Relaxed structures: R32 Ni3S2(10-11) on P-3m1 HfTe2(0001)

5 cells of Ni3S2(10-11) on 6 of HfTe2(0001), with [1-10-1] along [11-20]; the film is strained by +2.5% and −1.5% in the plane and −0.3% along its normal. The learned potential PET-MAD placed the film on the substrate, for up to three pairs of terminations. DFT then relaxed up to 6 Å on each side of the interface, with the rest of the substrate held and the rest of the film rigid, and the same atoms of each slab alone.

The interface (12 Hf, 45 Ni, 30 S and 24 Te atoms), relaxed in r2SCAN+rVV10:
111
Lattice="3.9641 0 0 0 20.5979 0 0 0 38.4" pbc="T T F"
Te 1.979 1.141 7.64
Te 3.961 4.574 7.64
Te 1.979 8.008 7.64
Te 3.961 11.44 7.64
Te 1.979 14.873 7.64
Te 3.961 18.306 7.64
Hf 1.978 3.424 9.394
Hf 3.96 6.857 9.394
Hf 1.978 10.29 9.394
Hf 3.96 13.723 9.394
Hf 1.978 17.156 9.394
Hf 3.96 20.589 9.394
Te 3.96 2.288 11.142
Te 1.978 5.721 11.142
Te 3.96 9.154 11.142
Te 1.978 12.587 11.142
Te 3.96 16.02 11.142
Te 1.978 19.453 11.142
Te 1.994 8.013 14.136
Te 3.946 4.457 14.269
Te 0.03 11.521 14.398
Te 2.004 1.035 14.544
Te 2.013 14.859 14.736
Te 3.954 18.238 14.824
Hf 0.012 6.849 15.849
Hf 2.011 10.193 15.986
Hf 1.966 3.464 16.091
Hf 0.031 0.095 16.387
Hf 0.033 13.61 16.401
Hf 1.968 17.088 16.545
Te 1.991 5.828 17.634
Te 0.011 9.023 17.704
Te 3.922 2.493 17.995
Te 2.064 12.254 18.017
Te 2.045 19.542 18.143
Te 3.905 15.836 18.285
S 1.834 9.451 20.733
Ni 2.571 11.608 20.69
Ni 2.583 19.778 20.712
S 1.832 1.288 20.815
Ni 2.772 3.289 20.782
S 1.87 5.329 20.8
Ni 2.691 7.4 20.829
Ni 2.799 15.695 20.778
S 1.815 13.712 20.879
S 1.827 17.681 20.851
Ni 3.803 1.271 21.75
Ni 3.791 9.549 21.688
Ni 3.84 5.404 21.755
Ni 3.789 13.656 21.78
Ni 3.803 17.794 21.77
S 3.803 3.33 22.739
S 3.788 7.47 22.726
S 3.733 11.565 22.683
S 3.751 19.817 22.716
Ni 1.773 0.244 22.81
Ni 1.812 4.36 22.823
Ni 1.776 8.521 22.807
Ni 1.756 12.597 22.823
S 3.787 15.698 22.762
Ni 1.793 16.724 22.84
Ni 2.834 7.412 24.742
Ni 2.832 11.519 24.747
S 1.864 1.24 24.786
Ni 2.841 3.279 24.755
S 1.868 5.363 24.786
S 1.863 9.485 24.785
S 1.863 13.589 24.788
Ni 2.831 15.636 24.763
S 1.864 17.725 24.8
Ni 2.83 19.764 24.753
Ni 3.844 1.254 25.773
Ni 3.844 5.373 25.773
Ni 3.844 9.493 25.773
Ni 3.844 13.612 25.773
Ni 3.844 17.732 25.773
S 3.845 3.282 26.736
S 3.845 7.402 26.736
S 3.845 11.521 26.736
S 3.845 15.641 26.736
S 3.845 19.76 26.736
Ni 1.843 0.195 26.8
Ni 1.843 4.315 26.8
Ni 1.843 8.434 26.8
Ni 1.843 12.554 26.8
Ni 1.843 16.673 26.8
Ni 2.912 3.214 28.718
Ni 2.912 7.333 28.718
Ni 2.912 11.453 28.718
Ni 2.912 15.572 28.718
Ni 2.912 19.692 28.718
S 1.885 1.181 28.782
S 1.885 5.3 28.782
S 1.885 9.42 28.782
S 1.885 13.539 28.782
S 1.885 17.659 28.782
Ni 3.843 1.2 29.809
Ni 3.843 5.319 29.809
Ni 3.843 9.439 29.809
Ni 3.843 13.558 29.809
Ni 3.843 17.678 29.809
Ni 1.804 0.012 30.668
Ni 1.804 4.132 30.668
Ni 1.804 8.251 30.668
Ni 1.804 12.371 30.668
Ni 1.804 16.49 30.668
S 3.794 3.263 30.782
S 3.794 7.382 30.782
S 3.794 11.502 30.782
S 3.794 15.621 30.782
S 3.794 19.741 30.782

The strained slab of R32 Ni3S2(10-11) alone (45 Ni and 30 S atoms), relaxed in r2SCAN+rVV10:
75
Lattice="3.9641 0 0 0 20.5979 0 0 0 24" pbc="T T F"
S 1.853 1.147 6.97
S 1.853 5.267 6.97
S 1.853 9.386 6.97
S 1.853 13.506 6.97
S 1.853 17.625 6.969
Ni 2.665 3.203 7.107
Ni 2.665 7.322 7.107
Ni 2.665 11.442 7.107
Ni 2.665 15.561 7.107
Ni 2.664 19.681 7.107
Ni 3.819 1.209 7.969
Ni 3.819 5.328 7.969
Ni 3.819 9.448 7.969
Ni 3.819 13.567 7.969
Ni 3.819 17.687 7.969
S 3.801 3.27 8.98
S 3.801 7.39 8.98
S 3.801 11.509 8.98
S 3.801 15.629 8.979
S 3.801 19.749 8.98
Ni 1.79 0.211 9.066
Ni 1.79 4.33 9.066
Ni 1.79 8.45 9.066
Ni 1.79 12.569 9.066
Ni 1.789 16.689 9.066
S 1.881 1.199 11.027
Ni 2.853 3.24 10.992
S 1.881 5.318 11.027
Ni 2.853 7.36 10.992
S 1.881 9.438 11.027
Ni 2.853 11.479 10.992
S 1.881 13.557 11.027
Ni 2.852 15.599 10.992
S 1.881 17.677 11.027
Ni 2.853 19.718 10.992
Ni 3.861 1.205 12.012
Ni 3.861 5.325 12.012
Ni 3.861 9.444 12.012
Ni 3.861 13.564 12.012
Ni 3.861 17.684 12.012
Ni 1.861 0.147 13.039
S 3.862 3.234 12.975
Ni 1.861 4.266 13.039
S 3.862 7.353 12.975
Ni 1.861 8.386 13.039
S 3.862 11.473 12.975
Ni 1.861 12.505 13.039
S 3.862 15.592 12.975
Ni 1.861 16.625 13.039
S 3.862 19.712 12.975
S 1.902 1.132 15.022
Ni 2.93 3.165 14.958
S 1.902 5.252 15.022
Ni 2.93 7.285 14.958
S 1.902 9.372 15.022
Ni 2.93 11.405 14.958
S 1.902 13.491 15.022
Ni 2.93 15.524 14.958
S 1.902 17.611 15.022
Ni 2.93 19.644 14.958
Ni 3.86 1.151 16.048
Ni 3.86 5.271 16.048
Ni 3.86 9.39 16.048
Ni 3.86 13.51 16.048
Ni 3.86 17.63 16.048
Ni 1.821 4.083 16.907
Ni 1.821 8.203 16.907
Ni 1.821 12.323 16.907
Ni 1.821 16.442 16.907
Ni 1.821 20.562 16.907
S 3.812 3.214 17.021
S 3.812 7.334 17.021
S 3.812 11.453 17.021
S 3.812 15.573 17.021
S 3.812 19.692 17.021
